Cd2InPO2 (I4/mmm)

This crystal was derived from Mg2ScPO2 (I4/mmm; itself a randomly generated crystal) by replacing Sc by In, then replacing Mg by Cd.

We optimised the atoms and lattice with plane-wave PBEsol in VASP, keeping the symmetry. For comparison we relaxed it with the machine-learned potential MACE-MPA-0.

Computing times, on virtual CPUs of a shared server
Method | k-points | One run
PBEsol (VASP) | 10×10×10 | 2.5 min on 1 CPU
revTPSS (VASP) | 10×10×10 | 4.6 min on 2 CPUs
MACE-MPA-0 | n/a | under 1 s on 1 CPU
One run is the wall time to compute the 6-atom cell from scratch, at fixed geometry with those k-points, plus any analysis of its bands, orbitals and charges, which differs between methods.

A machine-learned potential finds that this structure, once disturbed, distorts and gains at least 191 meV per atom. The density of states is a broadened average over interpolated bands, and can be 20% or more from the value at the Fermi level itself. The formation energy's elemental references include orthorhombic P.

data_Cd2InPO2
_symmetry_space_group_name_H-M 'I4/mmm'
_symmetry_Int_Tables_number 139
_cell_length_a 4.207
_cell_length_b 4.207
_cell_length_c 11.684
_cell_angle_alpha 90
_cell_angle_beta 90
_cell_angle_gamma 90
loop_
_atom_site_label
_atom_site_fract_x
_atom_site_fract_y
_atom_site_fract_z
O1 0 0 0.3166
Cd1 0 0.5 0.25
P1 0 0 0
In1 0 0 0.5

At 0 K, MACE-MPA-0 finds it unstable, with imaginary vibration at the zone centre (down to 118i cm⁻¹).

Formation energy (eV/atom): PBEsol gives −0.515, MACE-MPA-0 gives −0.554
Volume per atom (Å³): PBEsol gives 17.23, MACE-MPA-0 gives 17.77
Density of states at E_F (states/eV per atom): PBEsol gives 0.11

It has no band gap in PBEsol.